Relaxed surfaces of Zr (P63/mmc)

Miller indices refer to the conventional cell with roughly a = 3.2 Å, c = 5.2 Å. A slab's termination, or an adsorbate's site, needn't be the most stable one. Unless it was free, the lattice is the bulk crystal's, which may come from another functional.

A (10-11) slab (Zr8), relaxed in RPBE:
8
Lattice="3.2602 0 0 1.6301 5.922 0 0 0 22.8592" pbc="T T F"
Zr 3.26 2.441 7.62
Zr 1.63 5.146 8.01
Zr 1.63 1.203 9.944
Zr 3.26 3.94 10.348
Zr 1.63 5.75 12.511
Zr 1.63 2.565 12.916
Zr 3.26 4.544 14.849
Zr 3.26 1.326 15.239

A (10-11) slab with H added as an adsorbate (HZr16), relaxed in RPBE with the first 8 atoms held:
17
Lattice="1.6301 5.922 0 -6.5203 0 0 0 0 22.8592" pbc="T T F"
Zr -3.26 2.441 6.37
Zr 0 2.441 6.37
Zr -4.89 5.146 6.76
Zr -1.63 5.146 6.76
Zr -4.89 1.203 8.694
Zr -1.63 1.203 8.694
Zr -3.26 3.94 9.098
Zr 0 3.94 9.098
Zr -4.888 5.761 11.27
Zr -1.637 5.754 11.256
Zr -4.889 2.578 11.638
Zr -1.627 2.564 11.666
Zr -3.276 4.539 13.579
Zr 0.01 4.55 13.605
Zr -3.237 1.335 13.993
Zr -0.02 1.349 14.01
H -1.632 0.352 14.992

A (10-11) slab with H added as an adsorbate (HZr16), relaxed in RPBE with the first 8 atoms held:
17
Lattice="1.6301 5.922 0 -6.5203 0 0 0 0 22.8592" pbc="T T F"
Zr -3.26 2.441 6.37
Zr 0 2.441 6.37
Zr -4.89 5.146 6.76
Zr -1.63 5.146 6.76
Zr -4.89 1.203 8.694
Zr -1.63 1.203 8.694
Zr -3.26 3.94 9.098
Zr 0 3.94 9.098
Zr -4.896 5.727 11.244
Zr -1.625 5.787 11.26
Zr -4.891 2.546 11.666
Zr -1.626 2.625 11.67
Zr -0.066 4.546 13.666
Zr -3.199 4.599 13.663
Zr -0.007 1.318 13.934
Zr -3.244 1.31 14.054
H -1.62 5.283 14.919

A (11-20) slab (Zr12), relaxed in RPBE:
12
Lattice="5.2056 0 0 0 5.6468 0 0 0 23.1504" pbc="T T F"
Zr 3.904 1.064 7.648
Zr 1.301 4.582 7.648
Zr 1.301 1.911 9.158
Zr 3.904 3.736 9.158
Zr 3.904 0.963 10.764
Zr 1.301 4.684 10.764
Zr 1.301 1.86 12.387
Zr 3.904 3.787 12.387
Zr 3.904 0.912 13.993
Zr 1.301 4.734 13.993
Zr 1.301 1.759 15.503
Zr 3.904 3.888 15.503

A (11-20) slab with H added as an adsorbate (HZr24), relaxed in RPBE with the first 12 atoms held:
25
Lattice="5.2056 5.6468 0 -5.2056 5.6468 0 0 0 23.1504" pbc="T T F"
Zr -3.904 4.582 6.398
Zr 1.301 4.582 6.398
Zr -1.301 6.711 6.398
Zr 3.904 6.711 6.398
Zr 1.301 1.911 7.908
Zr -1.301 3.736 7.908
Zr 1.301 7.558 7.908
Zr -1.301 9.382 7.908
Zr -3.904 4.684 9.514
Zr 1.301 4.684 9.514
Zr -1.301 6.61 9.514
Zr 3.904 6.61 9.514
Zr 1.304 1.857 11.124
Zr 1.316 7.509 11.133
Zr -1.302 9.439 11.148
Zr -1.301 3.765 11.152
Zr -1.28 6.534 12.659
Zr 1.313 4.742 12.757
Zr -3.919 4.761 12.75
Zr 3.933 6.622 12.86
Zr 1.507 1.812 14.218
Zr -1.314 9.498 14.236
Zr -1.368 3.918 14.278
Zr 1.249 7.409 14.264
H 3.314 7.57 14.654

A (11-20) slab with H added as an adsorbate (HZr24), relaxed in RPBE with the first 12 atoms held:
25
Lattice="5.2056 5.6468 0 -5.2056 5.6468 0 0 0 23.1504" pbc="T T F"
Zr -3.904 4.582 6.398
Zr 1.301 4.582 6.398
Zr -1.301 6.711 6.398
Zr 3.904 6.711 6.398
Zr 1.301 1.911 7.908
Zr -1.301 3.736 7.908
Zr 1.301 7.558 7.908
Zr -1.301 9.382 7.908
Zr -3.904 4.684 9.514
Zr 1.301 4.684 9.514
Zr -1.301 6.61 9.514
Zr 3.904 6.61 9.514
Zr 1.289 1.873 11.142
Zr -1.297 3.797 11.129
Zr 1.297 7.496 11.129
Zr -1.289 9.421 11.142
Zr -3.88 4.74 12.728
Zr 3.88 6.553 12.728
Zr 1.304 4.708 12.795
Zr -1.304 6.586 12.795
Zr 1.244 1.731 14.245
Zr -1.251 3.793 14.237
Zr 1.251 7.501 14.237
Zr -1.244 9.563 14.245
H 0 5.647 14.25

A (11-20) slab with H added as an adsorbate (HZr24), relaxed in RPBE with the first 12 atoms held:
25
Lattice="5.2056 5.6468 0 -5.2056 5.6468 0 0 0 23.1504" pbc="T T F"
Zr -3.904 4.582 6.398
Zr 1.301 4.582 6.398
Zr -1.301 6.711 6.398
Zr 3.904 6.711 6.398
Zr 1.301 1.911 7.908
Zr -1.301 3.736 7.908
Zr 1.301 7.558 7.908
Zr -1.301 9.382 7.908
Zr -3.904 4.684 9.514
Zr 1.301 4.684 9.514
Zr -1.301 6.61 9.514
Zr 3.904 6.61 9.514
Zr 1.301 1.878 11.141
Zr -1.313 3.789 11.132
Zr -1.289 9.436 11.132
Zr 1.301 7.518 11.155
Zr 1.301 4.73 12.696
Zr -3.904 4.73 12.795
Zr -1.306 6.545 12.757
Zr 3.909 6.545 12.757
Zr 1.301 1.818 14.246
Zr -1.277 3.856 14.248
Zr -1.326 9.503 14.248
Zr 1.301 7.374 14.282
H 1.301 9.44 14.674

A (11-22) slab (Zr14), relaxed in RPBE:
14
Lattice="5.6468 0 0 0 6.1422 0 0 0 23.2891" pbc="T T F"
Zr 0.978 2.36 7.69
Zr 1.845 5.431 7.69
Zr 3.684 1.475 8.895
Zr 4.786 4.546 8.895
Zr 0.911 0.761 10.231
Zr 1.912 3.833 10.231
Zr 4.655 2.919 11.645
Zr 3.815 5.99 11.645
Zr 1.912 2.006 13.058
Zr 0.911 5.077 13.058
Zr 4.786 1.292 14.394
Zr 3.684 4.363 14.394
Zr 1.845 0.407 15.599
Zr 0.978 3.478 15.599

A (11-22) slab with H added as an adsorbate (HZr28), relaxed in RPBE with the first 16 atoms held:
29
Lattice="5.6468 6.1422 0 -5.6468 6.1422 0 0 0 23.2891" pbc="T T F"
Zr 0.978 2.36 6.44
Zr -3.802 5.431 6.44
Zr 1.845 5.431 6.44
Zr 0.978 8.502 6.44
Zr -0.861 4.546 7.645
Zr -1.962 7.617 7.645
Zr 3.684 7.617 7.645
Zr -0.861 10.689 7.645
Zr 1.912 3.833 8.981
Zr -4.736 6.904 8.981
Zr 0.911 6.904 8.981
Zr 1.912 9.975 8.981
Zr -0.992 2.919 10.395
Zr -1.832 5.99 10.395
Zr 3.815 5.99 10.395
Zr -0.992 9.061 10.395
Zr 0.912 5.075 11.789
Zr -3.744 8.172 11.797
Zr 1.926 8.165 11.831
Zr 0.937 11.222 11.825
Zr 3.679 4.343 13.127
Zr -0.885 7.377 13.085
Zr -0.836 1.317 13.168
Zr -1.945 4.339 13.273
Zr 1.814 6.544 14.338
Zr 0.989 3.508 14.366
Zr -3.737 6.558 14.353
Zr 0.968 9.618 14.372
H -3.079 4.653 15.074

A (11-22) slab with H added as an adsorbate (HZr28), relaxed in RPBE with the first 16 atoms held:
29
Lattice="5.6468 6.1422 0 -5.6468 6.1422 0 0 0 23.2891" pbc="T T F"
Zr 0.978 2.36 6.44
Zr -3.802 5.431 6.44
Zr 1.845 5.431 6.44
Zr 0.978 8.502 6.44
Zr -0.861 4.546 7.645
Zr -1.962 7.617 7.645
Zr 3.684 7.617 7.645
Zr -0.861 10.689 7.645
Zr 1.912 3.833 8.981
Zr -4.736 6.904 8.981
Zr 0.911 6.904 8.981
Zr 1.912 9.975 8.981
Zr -0.992 2.919 10.395
Zr -1.832 5.99 10.395
Zr 3.815 5.99 10.395
Zr -0.992 9.061 10.395
Zr 0.917 5.072 11.797
Zr -3.727 8.131 11.813
Zr 1.924 8.126 11.82
Zr 0.899 11.175 11.829
Zr -0.89 1.266 13.127
Zr -1.919 4.413 13.08
Zr 3.69 4.329 13.233
Zr -0.83 7.454 13.161
Zr 0.925 3.455 14.33
Zr -3.821 6.517 14.346
Zr 1.855 6.509 14.372
Zr 1.075 9.57 14.38
H -0.946 9.131 14.537

A (11-22) slab with H added as an adsorbate (HZr28), relaxed in RPBE with the first 16 atoms held:
29
Lattice="5.6468 6.1422 0 -5.6468 6.1422 0 0 0 23.2891" pbc="T T F"
Zr 0.978 2.36 6.44
Zr -3.802 5.431 6.44
Zr 1.845 5.431 6.44
Zr 0.978 8.502 6.44
Zr -0.861 4.546 7.645
Zr -1.962 7.617 7.645
Zr 3.684 7.617 7.645
Zr -0.861 10.689 7.645
Zr 1.912 3.833 8.981
Zr -4.736 6.904 8.981
Zr 0.911 6.904 8.981
Zr 1.912 9.975 8.981
Zr -0.992 2.919 10.395
Zr -1.832 5.99 10.395
Zr 3.815 5.99 10.395
Zr -0.992 9.061 10.395
Zr 0.926 5.08 11.795
Zr -3.741 8.151 11.821
Zr 1.905 8.178 11.811
Zr 0.909 11.232 11.827
Zr -0.865 1.304 13.138
Zr 3.684 4.323 13.142
Zr -1.957 4.38 13.128
Zr -0.842 7.407 13.138
Zr 1.859 6.545 14.335
Zr 0.966 3.514 14.355
Zr -3.807 6.523 14.433
Zr 1.01 9.694 14.429
H -4.228 5.055 15.778
